Relaxed surfaces of BaAc8Ir4 (C2/m)

Miller indices refer to the conventional cell with roughly a = 21.4 Å, b = 4.4 Å, c = 14.7 Å, beta = 131.9°. A slab's termination, or an adsorbate's site, needn't be the most stable one. Unless it was free, the lattice is the bulk crystal's, which may come from another functional.

A (10-1) slab (32 Ac, 4 Ba and 16 Ir atoms), relaxed in RPBE:
52
Lattice="4.4978 0 0 0 32.0413 0 0 0 30.7405" pbc="T T F"
Ba 0 31.771 7.95
Ac 0 10.256 8.603
Ac 0 26.479 8.63
Ac 2.249 3.338 10.084
Ac 2.249 19.396 10.147
Ir 0 5.299 10.366
Ir 2.249 10.325 10.445
Ir 0 21.325 10.406
Ir 2.249 26.356 10.48
Ac 2.249 7.258 10.724
Ac 2.249 13.353 10.664
Ac 2.249 23.309 10.711
Ac 2.249 29.361 10.754
Ac 0 10.579 12.525
Ac 0 0.589 12.552
Ir 0 13.579 12.648
Ac 0 26.589 12.587
Ac 0 16.622 12.682
Ir 0 29.589 12.764
Ir 2.249 2.539 12.994
Ir 2.249 18.576 13.045
Ac 0 4.584 13.177
Ac 0 20.624 13.218
Ac 2.249 13.612 14.704
Ac 2.249 29.628 14.775
Ba 2.249 7.853 15.362
Ba 2.249 23.877 15.379
Ac 2.249 2.102 15.965
Ac 2.249 18.118 16.036
Ac 0 11.105 17.523
Ac 0 27.146 17.564
Ir 2.249 13.154 17.695
Ir 2.249 29.191 17.746
Ir 0 2.141 17.977
Ac 0 15.108 18.059
Ir 0 18.151 18.092
Ac 0 5.141 18.154
Ac 0 21.151 18.215
Ac 0 31.141 18.189
Ac 2.249 2.369 19.986
Ac 2.249 8.421 20.03
Ac 2.249 24.472 20.017
Ac 2.249 18.377 20.077
Ir 2.249 5.374 20.26
Ir 0 10.405 20.335
Ir 2.249 21.405 20.296
Ir 0 26.43 20.374
Ac 2.249 12.334 20.593
Ac 2.249 28.392 20.656
Ac 0 5.251 22.11
Ac 0 21.474 22.137
Ba 0 32 22.79

A (10-1) slab with H added as an adsorbate (64 Ac, 8 Ba, 1 H and 32 Ir atoms), relaxed in RPBE with the first 54 atoms held:
105
Lattice="8.9956 0 0 0 32.0413 0 0 0 30.7405" pbc="T T F"
Ba 0 31.771 6.7
Ba 4.498 31.771 6.7
Ac 0 10.256 7.353
Ac 4.498 10.256 7.353
Ac 0 26.479 7.38
Ac 4.498 26.479 7.38
Ac 2.249 3.338 8.834
Ac 6.747 3.338 8.834
Ac 2.249 19.396 8.897
Ac 6.747 19.396 8.897
Ir 0 5.299 9.116
Ir 4.498 5.299 9.116
Ir 2.249 10.325 9.195
Ir 6.747 10.325 9.195
Ir 0 21.325 9.156
Ir 4.498 21.325 9.156
Ir 2.249 26.356 9.23
Ir 6.747 26.356 9.23
Ac 2.249 13.353 9.414
Ac 6.747 13.353 9.414
Ac 2.249 7.258 9.474
Ac 6.747 7.258 9.474
Ac 2.249 23.309 9.461
Ac 6.747 23.309 9.461
Ac 2.249 29.361 9.504
Ac 6.747 29.361 9.504
Ac 0 0.589 11.302
Ac 4.498 0.589 11.302
Ac 0 10.579 11.275
Ac 4.498 10.579 11.275
Ac 0 26.589 11.337
Ac 4.498 26.589 11.337
Ir 0 13.579 11.398
Ir 4.498 13.579 11.398
Ac 0 16.622 11.432
Ac 4.498 16.622 11.432
Ir 0 29.589 11.514
Ir 4.498 29.589 11.514
Ir 2.249 2.539 11.744
Ir 6.747 2.539 11.744
Ir 2.249 18.576 11.795
Ir 6.747 18.576 11.795
Ac 0 4.584 11.927
Ac 4.498 4.584 11.927
Ac 0 20.624 11.968
Ac 4.498 20.624 11.968
Ac 2.249 13.612 13.454
Ac 6.747 13.612 13.454
Ac 2.249 29.628 13.525
Ac 6.747 29.628 13.525
Ba 2.249 7.853 14.112
Ba 6.747 7.853 14.112
Ba 2.249 23.877 14.129
Ba 6.747 23.877 14.129
Ac 2.271 2.077 14.711
Ac 6.724 2.077 14.711
Ac 2.249 18.094 14.788
Ac 6.747 18.094 14.788
Ac 0 11.103 16.26
Ac 4.498 11.102 16.262
Ac 0 27.15 16.316
Ac 4.498 27.154 16.319
Ir 2.249 13.146 16.452
Ir 6.746 13.146 16.452
Ir 2.248 29.192 16.501
Ir 6.747 29.192 16.501
Ir 0 2.131 16.685
Ir 4.498 2.123 16.735
Ac 0 15.091 16.83
Ac 4.498 15.092 16.83
Ir 0 18.14 16.842
Ir 4.498 18.141 16.843
Ac 0 5.133 16.876
Ac 4.498 5.111 16.891
Ac 0 21.139 16.941
Ac 4.498 21.138 16.941
Ac 0 31.135 16.931
Ac 4.498 31.137 16.943
Ac 2.25 8.385 18.732
Ac 6.746 8.385 18.732
Ac 2.253 24.473 18.723
Ac 6.742 24.473 18.723
Ac 2.183 2.358 18.754
Ac 6.813 2.358 18.754
Ac 2.248 18.385 18.825
Ac 6.747 18.385 18.825
Ir 2.234 5.345 18.987
Ir 6.761 5.345 18.987
Ir 2.249 21.413 19.014
Ir 6.747 21.413 19.014
Ir 0 10.364 19.061
Ir 4.498 10.361 19.064
Ir 0 26.421 19.123
Ir 4.498 26.43 19.13
Ac 2.25 12.286 19.342
Ac 6.746 12.286 19.342
Ac 2.246 28.389 19.411
Ac 6.75 28.389 19.411
H 0 2.51 20.457
Ac 4.498 5.236 20.823
Ac 0 5.044 20.861
Ac 0 21.515 20.856
Ac 4.498 21.509 20.857
Ba 4.498 31.996 21.542
Ba 0 0.215 21.606

A (10-1) slab with H added as an adsorbate (64 Ac, 8 Ba, 1 H and 32 Ir atoms), relaxed in RPBE with the first 54 atoms held:
105
Lattice="8.9956 0 0 0 32.0413 0 0 0 30.7405" pbc="T T F"
Ba 0 31.771 6.7
Ba 4.498 31.771 6.7
Ac 0 10.256 7.353
Ac 4.498 10.256 7.353
Ac 0 26.479 7.38
Ac 4.498 26.479 7.38
Ac 2.249 3.338 8.834
Ac 6.747 3.338 8.834
Ac 2.249 19.396 8.897
Ac 6.747 19.396 8.897
Ir 0 5.299 9.116
Ir 4.498 5.299 9.116
Ir 2.249 10.325 9.195
Ir 6.747 10.325 9.195
Ir 0 21.325 9.156
Ir 4.498 21.325 9.156
Ir 2.249 26.356 9.23
Ir 6.747 26.356 9.23
Ac 2.249 13.353 9.414
Ac 6.747 13.353 9.414
Ac 2.249 7.258 9.474
Ac 6.747 7.258 9.474
Ac 2.249 23.309 9.461
Ac 6.747 23.309 9.461
Ac 2.249 29.361 9.504
Ac 6.747 29.361 9.504
Ac 0 0.589 11.302
Ac 4.498 0.589 11.302
Ac 0 10.579 11.275
Ac 4.498 10.579 11.275
Ac 0 26.589 11.337
Ac 4.498 26.589 11.337
Ir 0 13.579 11.398
Ir 4.498 13.579 11.398
Ac 0 16.622 11.432
Ac 4.498 16.622 11.432
Ir 0 29.589 11.514
Ir 4.498 29.589 11.514
Ir 2.249 2.539 11.744
Ir 6.747 2.539 11.744
Ir 2.249 18.576 11.795
Ir 6.747 18.576 11.795
Ac 0 4.584 11.927
Ac 4.498 4.584 11.927
Ac 0 20.624 11.968
Ac 4.498 20.624 11.968
Ac 2.249 13.612 13.454
Ac 6.747 13.612 13.454
Ac 2.249 29.628 13.525
Ac 6.747 29.628 13.525
Ba 2.249 7.853 14.112
Ba 6.747 7.853 14.112
Ba 2.249 23.877 14.129
Ba 6.747 23.877 14.129
Ac 2.249 2.091 14.73
Ac 6.747 2.094 14.721
Ac 2.249 18.107 14.78
Ac 6.747 18.108 14.781
Ac 0.001 11.108 16.262
Ac 4.497 11.108 16.262
Ac 4.501 27.152 16.3
Ac 8.993 27.152 16.3
Ir 2.249 13.152 16.442
Ir 6.747 13.154 16.443
Ir 2.249 29.192 16.502
Ir 6.747 29.198 16.503
Ir 0.006 2.138 16.736
Ir 4.492 2.138 16.736
Ac 0.001 15.103 16.808
Ac 4.497 15.103 16.808
Ir 0 18.14 16.838
Ir 4.498 18.14 16.838
Ac 0.014 5.136 16.892
Ac 4.484 5.136 16.892
Ac 0 21.132 16.954
Ac 4.498 21.132 16.954
Ac 0.005 31.142 16.953
Ac 4.493 31.142 16.953
Ac 6.747 2.384 18.735
Ac 2.249 8.426 18.747
Ac 6.747 8.44 18.739
Ac 2.249 24.449 18.72
Ac 6.747 24.453 18.723
Ac 2.249 2.37 18.813
Ac 2.249 18.364 18.824
Ac 6.747 18.366 18.825
Ir 2.249 5.386 19.014
Ir 6.747 5.406 18.966
Ir 2.249 21.392 19.028
Ir 6.747 21.394 19.028
Ir 0.001 10.404 19.072
Ir 4.497 10.404 19.072
Ir 4.501 26.402 19.106
Ir 8.992 26.402 19.106
Ac 2.249 12.332 19.336
Ac 6.747 12.335 19.335
Ac 2.249 28.354 19.409
Ac 6.747 28.36 19.395
Ac 4.523 5.331 20.835
Ac 8.971 5.331 20.835
Ac 0 21.485 20.87
Ac 4.498 21.485 20.87
H 2.249 1.212 21.138
Ba 0.117 32 21.535
Ba 4.381 32 21.535

A (10-1) slab with H added as an adsorbate (64 Ac, 8 Ba, 1 H and 32 Ir atoms), relaxed in RPBE with the first 54 atoms held:
105
Lattice="8.9956 0 0 0 32.0413 0 0 0 30.7405" pbc="T T F"
Ba 0 31.771 6.7
Ba 4.498 31.771 6.7
Ac 0 10.256 7.353
Ac 4.498 10.256 7.353
Ac 0 26.479 7.38
Ac 4.498 26.479 7.38
Ac 2.249 3.338 8.834
Ac 6.747 3.338 8.834
Ac 2.249 19.396 8.897
Ac 6.747 19.396 8.897
Ir 0 5.299 9.116
Ir 4.498 5.299 9.116
Ir 2.249 10.325 9.195
Ir 6.747 10.325 9.195
Ir 0 21.325 9.156
Ir 4.498 21.325 9.156
Ir 2.249 26.356 9.23
Ir 6.747 26.356 9.23
Ac 2.249 13.353 9.414
Ac 6.747 13.353 9.414
Ac 2.249 7.258 9.474
Ac 6.747 7.258 9.474
Ac 2.249 23.309 9.461
Ac 6.747 23.309 9.461
Ac 2.249 29.361 9.504
Ac 6.747 29.361 9.504
Ac 0 0.589 11.302
Ac 4.498 0.589 11.302
Ac 0 10.579 11.275
Ac 4.498 10.579 11.275
Ac 0 26.589 11.337
Ac 4.498 26.589 11.337
Ir 0 13.579 11.398
Ir 4.498 13.579 11.398
Ac 0 16.622 11.432
Ac 4.498 16.622 11.432
Ir 0 29.589 11.514
Ir 4.498 29.589 11.514
Ir 2.249 2.539 11.744
Ir 6.747 2.539 11.744
Ir 2.249 18.576 11.795
Ir 6.747 18.576 11.795
Ac 0 4.584 11.927
Ac 4.498 4.584 11.927
Ac 0 20.624 11.968
Ac 4.498 20.624 11.968
Ac 2.249 13.612 13.454
Ac 6.747 13.612 13.454
Ac 2.249 29.628 13.525
Ac 6.747 29.628 13.525
Ba 2.249 7.853 14.112
Ba 6.747 7.853 14.112
Ba 2.249 23.877 14.129
Ba 6.747 23.877 14.129
Ac 2.239 2.079 14.724
Ac 6.757 2.079 14.724
Ac 2.249 18.11 14.782
Ac 6.747 18.11 14.782
Ac 0 11.11 16.265
Ac 4.498 11.109 16.267
Ac 0 27.127 16.268
Ac 4.498 27.147 16.315
Ir 2.248 13.156 16.441
Ir 6.747 13.156 16.441
Ir 2.241 29.181 16.495
Ir 6.754 29.181 16.495
Ir 4.498 2.143 16.716
Ir 0 2.118 16.751
Ac 0 15.107 16.805
Ac 4.498 15.107 16.805
Ir 0 18.147 16.839
Ir 4.498 18.145 16.839
Ac 0 5.128 16.892
Ac 4.498 5.151 16.883
Ac 0 21.144 16.956
Ac 4.498 21.14 16.953
Ac 4.498 31.135 16.96
Ac 0 31.08 17.097
Ac 2.262 2.39 18.729
Ac 6.734 2.39 18.729
Ac 2.279 24.468 18.744
Ac 6.716 24.468 18.744
Ac 2.247 8.429 18.763
Ac 6.748 8.429 18.763
Ac 2.248 18.373 18.826
Ac 6.748 18.373 18.826
Ir 2.249 5.389 18.994
Ir 6.746 5.389 18.994
Ir 2.25 21.401 19.03
Ir 6.746 21.401 19.03
Ir 0 10.408 19.077
Ir 4.498 10.41 19.077
Ir 0 26.384 19.077
Ir 4.498 26.415 19.124
Ac 2.248 12.338 19.337
Ac 6.748 12.338 19.337
Ac 2.18 28.408 19.396
Ac 6.816 28.408 19.396
H 0 30.055 19.526
Ac 0 5.277 20.848
Ac 4.498 5.266 20.85
Ac 0 21.502 20.868
Ac 4.498 21.476 20.873
Ba 0 31.773 21.382
Ba 4.498 0.043 21.612

A (10-1) slab with CO added as an adsorbate (64 Ac, 8 Ba, 1 C, 32 Ir and 1 O atoms), relaxed in RPBE with the first 54 atoms held:
106
Lattice="8.9956 0 0 0 32.0413 0 0 0 30.7405" pbc="T T F"
Ba 0 31.771 6.7
Ba 4.498 31.771 6.7
Ac 0 10.256 7.353
Ac 4.498 10.256 7.353
Ac 0 26.479 7.38
Ac 4.498 26.479 7.38
Ac 2.249 3.338 8.834
Ac 6.747 3.338 8.834
Ac 2.249 19.396 8.897
Ac 6.747 19.396 8.897
Ir 0 5.299 9.116
Ir 4.498 5.299 9.116
Ir 2.249 10.325 9.195
Ir 6.747 10.325 9.195
Ir 0 21.325 9.156
Ir 4.498 21.325 9.156
Ir 2.249 26.356 9.23
Ir 6.747 26.356 9.23
Ac 2.249 13.353 9.414
Ac 6.747 13.353 9.414
Ac 2.249 7.258 9.474
Ac 6.747 7.258 9.474
Ac 2.249 23.309 9.461
Ac 6.747 23.309 9.461
Ac 2.249 29.361 9.504
Ac 6.747 29.361 9.504
Ac 0 0.589 11.302
Ac 4.498 0.589 11.302
Ac 0 10.579 11.275
Ac 4.498 10.579 11.275
Ac 0 26.589 11.337
Ac 4.498 26.589 11.337
Ir 0 13.579 11.398
Ir 4.498 13.579 11.398
Ac 0 16.622 11.432
Ac 4.498 16.622 11.432
Ir 0 29.589 11.514
Ir 4.498 29.589 11.514
Ir 2.249 2.539 11.744
Ir 6.747 2.539 11.744
Ir 2.249 18.576 11.795
Ir 6.747 18.576 11.795
Ac 0 4.584 11.927
Ac 4.498 4.584 11.927
Ac 0 20.624 11.968
Ac 4.498 20.624 11.968
Ac 2.249 13.612 13.454
Ac 6.747 13.612 13.454
Ac 2.249 29.628 13.525
Ac 6.747 29.628 13.525
Ba 2.249 7.853 14.112
Ba 6.747 7.853 14.112
Ba 2.249 23.877 14.129
Ba 6.747 23.877 14.129
Ac 2.247 2.094 14.718
Ac 6.748 2.094 14.718
Ac 2.249 18.098 14.784
Ac 6.746 18.098 14.784
Ac 4.497 11.097 16.239
Ac -0.001 11.151 16.251
Ac 4.498 27.15 16.319
Ac 0 27.151 16.317
Ir 2.233 13.132 16.472
Ir 6.761 13.132 16.472
Ir 2.248 29.193 16.505
Ir 6.747 29.193 16.505
Ir 0 2.138 16.732
Ir 4.497 2.136 16.728
Ac -0.001 15.111 16.844
Ac 4.497 15.092 16.821
Ir 0 18.138 16.842
Ir 4.497 18.121 16.845
Ac -0.001 5.141 16.903
Ac 4.497 5.124 16.905
Ac 4.498 31.135 16.948
Ac 0 21.136 16.957
Ac 4.497 21.13 16.96
Ac 0 31.137 16.952
Ac 2.249 2.37 18.738
Ac 6.746 2.37 18.738
Ac 2.25 24.463 18.745
Ac 6.745 24.463 18.745
Ac 2.24 8.412 18.78
Ac 6.754 8.412 18.779
Ac 2.247 18.368 18.829
Ac 6.748 18.368 18.829
Ir 2.246 5.371 19.01
Ir 6.748 5.371 19.01
Ir 4.497 10.372 19.035
Ir 2.25 21.396 19.033
Ir 6.745 21.396 19.033
Ir 0 26.417 19.124
Ir 4.498 26.419 19.125
Ac 2.279 12.314 19.378
Ac 6.715 12.314 19.378
Ac 2.247 28.379 19.414
Ac 6.748 28.379 19.414
Ir 8.994 10.325 19.566
Ac -0.001 5.244 20.865
Ac 4.497 5.235 20.859
Ac 0 21.487 20.873
Ac 4.497 21.483 20.876
C 8.993 9.979 21.405
Ba 0 32.023 21.559
Ba 4.498 32.019 21.572
O 8.99 9.763 22.568

A (10-1) slab with CO added as an adsorbate (64 Ac, 8 Ba, 1 C, 32 Ir and 1 O atoms), relaxed in RPBE with the first 54 atoms held:
106
Lattice="8.9956 0 0 0 32.0413 0 0 0 30.7405" pbc="T T F"
Ba 0 31.771 6.7
Ba 4.498 31.771 6.7
Ac 0 10.256 7.353
Ac 4.498 10.256 7.353
Ac 0 26.479 7.38
Ac 4.498 26.479 7.38
Ac 2.249 3.338 8.834
Ac 6.747 3.338 8.834
Ac 2.249 19.396 8.897
Ac 6.747 19.396 8.897
Ir 0 5.299 9.116
Ir 4.498 5.299 9.116
Ir 2.249 10.325 9.195
Ir 6.747 10.325 9.195
Ir 0 21.325 9.156
Ir 4.498 21.325 9.156
Ir 2.249 26.356 9.23
Ir 6.747 26.356 9.23
Ac 2.249 13.353 9.414
Ac 6.747 13.353 9.414
Ac 2.249 7.258 9.474
Ac 6.747 7.258 9.474
Ac 2.249 23.309 9.461
Ac 6.747 23.309 9.461
Ac 2.249 29.361 9.504
Ac 6.747 29.361 9.504
Ac 0 0.589 11.302
Ac 4.498 0.589 11.302
Ac 0 10.579 11.275
Ac 4.498 10.579 11.275
Ac 0 26.589 11.337
Ac 4.498 26.589 11.337
Ir 0 13.579 11.398
Ir 4.498 13.579 11.398
Ac 0 16.622 11.432
Ac 4.498 16.622 11.432
Ir 0 29.589 11.514
Ir 4.498 29.589 11.514
Ir 2.249 2.539 11.744
Ir 6.747 2.539 11.744
Ir 2.249 18.576 11.795
Ir 6.747 18.576 11.795
Ac 0 4.584 11.927
Ac 4.498 4.584 11.927
Ac 0 20.624 11.968
Ac 4.498 20.624 11.968
Ac 2.249 13.612 13.454
Ac 6.747 13.612 13.454
Ac 2.249 29.628 13.525
Ac 6.747 29.628 13.525
Ba 2.249 7.853 14.112
Ba 6.747 7.853 14.112
Ba 2.249 23.877 14.129
Ba 6.747 23.877 14.129
Ac 2.246 2.069 14.719
Ac 6.75 2.069 14.719
Ac 2.251 18.095 14.788
Ac 6.746 18.095 14.788
Ac 4.499 11.14 16.194
Ac 0.003 11.165 16.245
Ac 0.002 27.155 16.321
Ac 4.5 27.153 16.32
Ir 2.23 13.144 16.485
Ir 6.766 13.143 16.486
Ir 2.251 29.194 16.508
Ir 6.749 29.194 16.508
Ir 0 2.132 16.74
Ir 4.498 2.123 16.733
Ac 4.498 15.094 16.848
Ir 0.001 18.144 16.844
Ir 4.499 18.126 16.848
Ac -0.001 5.127 16.874
Ac 4.498 5.092 16.864
Ac 0 15.115 16.863
Ac 0.001 21.142 16.955
Ac 4.499 21.136 16.957
Ac 0.002 31.136 16.97
Ac 4.499 31.134 16.968
Ac 2.282 8.396 18.565
Ac 6.715 8.394 18.569
Ac 2.25 24.468 18.742
Ac 6.747 24.468 18.742
Ac 2.245 2.397 18.751
Ac 6.749 2.397 18.751
Ac 2.248 18.378 18.831
Ac 6.749 18.378 18.831
Ir 2.247 5.402 18.966
Ir 6.748 5.402 18.966
Ir 4.499 10.354 18.979
Ir 2.251 21.404 19.031
Ir 6.747 21.404 19.031
Ir 0.001 26.421 19.128
Ir 4.499 26.422 19.126
Ac 2.271 12.25 19.383
Ac 6.726 12.253 19.382
Ac 2.25 28.382 19.418
Ac 6.748 28.382 19.418
Ir 0.001 10.168 19.507
Ac 4.498 5.293 20.816
Ac 0.002 5.531 20.848
Ac 0.001 21.496 20.873
Ac 4.499 21.493 20.874
C 0.001 9.15 21.059
Ba 4.488 32.035 21.571
Ba 8.986 32.016 21.557
O 0.018 8.316 21.936

A (10-1) slab with CO added as an adsorbate (64 Ac, 8 Ba, 1 C, 32 Ir and 1 O atoms), relaxed in RPBE with the first 54 atoms held:
106
Lattice="8.9956 0 0 0 32.0413 0 0 0 30.7405" pbc="T T F"
Ba 0 31.771 6.7
Ba 4.498 31.771 6.7
Ac 0 10.256 7.353
Ac 4.498 10.256 7.353
Ac 0 26.479 7.38
Ac 4.498 26.479 7.38
Ac 2.249 3.338 8.834
Ac 6.747 3.338 8.834
Ac 2.249 19.396 8.897
Ac 6.747 19.396 8.897
Ir 0 5.299 9.116
Ir 4.498 5.299 9.116
Ir 2.249 10.325 9.195
Ir 6.747 10.325 9.195
Ir 0 21.325 9.156
Ir 4.498 21.325 9.156
Ir 2.249 26.356 9.23
Ir 6.747 26.356 9.23
Ac 2.249 13.353 9.414
Ac 6.747 13.353 9.414
Ac 2.249 7.258 9.474
Ac 6.747 7.258 9.474
Ac 2.249 23.309 9.461
Ac 6.747 23.309 9.461
Ac 2.249 29.361 9.504
Ac 6.747 29.361 9.504
Ac 0 0.589 11.302
Ac 4.498 0.589 11.302
Ac 0 10.579 11.275
Ac 4.498 10.579 11.275
Ac 0 26.589 11.337
Ac 4.498 26.589 11.337
Ir 0 13.579 11.398
Ir 4.498 13.579 11.398
Ac 0 16.622 11.432
Ac 4.498 16.622 11.432
Ir 0 29.589 11.514
Ir 4.498 29.589 11.514
Ir 2.249 2.539 11.744
Ir 6.747 2.539 11.744
Ir 2.249 18.576 11.795
Ir 6.747 18.576 11.795
Ac 0 4.584 11.927
Ac 4.498 4.584 11.927
Ac 0 20.624 11.968
Ac 4.498 20.624 11.968
Ac 2.249 13.612 13.454
Ac 6.747 13.612 13.454
Ac 2.249 29.628 13.525
Ac 6.747 29.628 13.525
Ba 2.249 7.853 14.112
Ba 6.747 7.853 14.112
Ba 2.249 23.877 14.129
Ba 6.747 23.877 14.129
Ac 2.248 2.092 14.713
Ac 6.746 2.065 14.712
Ac 2.248 18.105 14.787
Ac 6.746 18.105 14.788
Ac 4.495 11.1 16.27
Ac 8.992 11.1 16.272
Ac 4.537 27.143 16.29
Ac 8.97 27.133 16.274
Ir 2.247 13.146 16.45
Ir 2.246 29.096 16.408
Ir 6.744 13.149 16.451
Ir 6.782 29.205 16.501
Ir 8.989 2.112 16.717
Ir 4.515 2.157 16.681
Ac 0 15.099 16.816
Ac 4.495 15.099 16.817
Ir 0 18.147 16.847
Ir 4.498 18.147 16.846
Ac 4.473 5.126 16.909
Ac 8.992 5.115 16.912
Ac 4.495 21.147 16.951
Ac 8.995 21.147 16.951
Ac 4.452 31.141 17.002
Ac 0.106 31.128 17.167
Ac 6.721 2.361 18.703
Ac 2.249 24.501 18.73
Ac 6.744 24.486 18.742
Ac 2.203 2.18 18.757
Ac 2.243 8.382 18.784
Ac 6.739 8.398 18.776
Ac 2.25 18.391 18.829
Ac 6.747 18.39 18.831
Ir 2.231 5.334 19.002
Ir 6.732 5.361 19.006
Ir 2.248 21.43 19.021
Ir 6.746 21.422 19.025
O 2.913 31.451 18.982
Ir 4.492 10.376 19.075
Ir 8.991 10.374 19.08
Ir 0.004 26.437 19.106
Ir 4.502 26.426 19.116
Ac 2.244 12.304 19.342
Ac 6.742 12.306 19.342
Ac 6.727 28.355 19.371
Ac 2.214 28.522 19.376
C 1.806 31.469 19.835
Ac 4.474 5.232 20.845
Ac 8.991 5.26 20.846
Ac 0.004 21.519 20.865
Ac 4.496 21.52 20.864
Ba 4.056 31.762 21.347
Ba 8.985 31.777 21.505

A (10-1) slab (64 Ac, 8 Ba and 32 Ir atoms), relaxed in RPBE with the first 54 atoms held:
104
Lattice="8.9956 0 0 0 32.0413 0 0 0 30.7405" pbc="T T F"
Ba 0 31.771 6.7
Ba 4.498 31.771 6.7
Ac 0 10.256 7.353
Ac 4.498 10.256 7.353
Ac 0 26.479 7.38
Ac 4.498 26.479 7.38
Ac 2.249 3.338 8.834
Ac 6.747 3.338 8.834
Ac 2.249 19.396 8.897
Ac 6.747 19.396 8.897
Ir 0 5.299 9.116
Ir 4.498 5.299 9.116
Ir 2.249 10.325 9.195
Ir 6.747 10.325 9.195
Ir 0 21.325 9.156
Ir 4.498 21.325 9.156
Ir 2.249 26.356 9.23
Ir 6.747 26.356 9.23
Ac 2.249 13.353 9.414
Ac 6.747 13.353 9.414
Ac 2.249 7.258 9.474
Ac 6.747 7.258 9.474
Ac 2.249 23.309 9.461
Ac 6.747 23.309 9.461
Ac 2.249 29.361 9.504
Ac 6.747 29.361 9.504
Ac 0 0.589 11.302
Ac 4.498 0.589 11.302
Ac 0 10.579 11.275
Ac 4.498 10.579 11.275
Ac 0 26.589 11.337
Ac 4.498 26.589 11.337
Ir 0 13.579 11.398
Ir 4.498 13.579 11.398
Ac 0 16.622 11.432
Ac 4.498 16.622 11.432
Ir 0 29.589 11.514
Ir 4.498 29.589 11.514
Ir 2.249 2.539 11.744
Ir 6.747 2.539 11.744
Ir 2.249 18.576 11.795
Ir 6.747 18.576 11.795
Ac 0 4.584 11.927
Ac 4.498 4.584 11.927
Ac 0 20.624 11.968
Ac 4.498 20.624 11.968
Ac 2.249 13.612 13.454
Ac 6.747 13.612 13.454
Ac 2.249 29.628 13.525
Ac 6.747 29.628 13.525
Ba 2.249 7.853 14.112
Ba 6.747 7.853 14.112
Ba 2.249 23.877 14.129
Ba 6.747 23.877 14.129
Ac 2.249 2.099 14.714
Ac 6.747 2.099 14.714
Ac 2.249 18.115 14.783
Ac 6.747 18.115 14.783
Ac 0 11.1 16.269
Ac 4.498 11.1 16.268
Ac 0 27.149 16.32
Ac 4.498 27.149 16.319
Ir 2.249 13.149 16.442
Ir 6.747 13.149 16.442
Ir 2.249 29.194 16.503
Ir 6.747 29.194 16.503
Ir 0.001 2.143 16.724
Ir 4.498 2.143 16.724
Ac 0 15.102 16.805
Ac 4.498 15.102 16.806
Ir 0 18.146 16.839
Ir 4.498 18.146 16.838
Ac 0.001 5.145 16.898
Ac 4.499 5.144 16.899
Ac 0 31.139 16.942
Ac 4.498 31.139 16.943
Ac 0 21.145 16.96
Ac 4.498 21.145 16.961
Ac 2.25 2.373 18.729
Ac 6.747 2.373 18.729
Ac 2.249 8.419 18.786
Ac 6.746 8.419 18.786
Ac 2.249 18.371 18.823
Ac 6.747 18.371 18.823
Ac 2.249 24.469 18.759
Ac 6.747 24.469 18.759
Ir 2.25 5.373 19.004
Ir 6.748 5.373 19.004
Ir 2.249 21.4 19.037
Ir 6.747 21.4 19.037
Ir -0.001 10.4 19.08
Ir 4.497 10.401 19.079
Ir 0 26.426 19.127
Ir 4.498 26.426 19.126
Ac 2.248 12.331 19.337
Ac 6.746 12.331 19.337
Ac 2.249 28.389 19.411
Ac 6.747 28.389 19.411
Ac 0.001 5.234 20.858
Ac 4.499 5.234 20.858
Ac 0 21.476 20.878
Ac 4.498 21.477 20.878
Ba 0.001 32.026 21.558
Ba 4.499 32.026 21.559
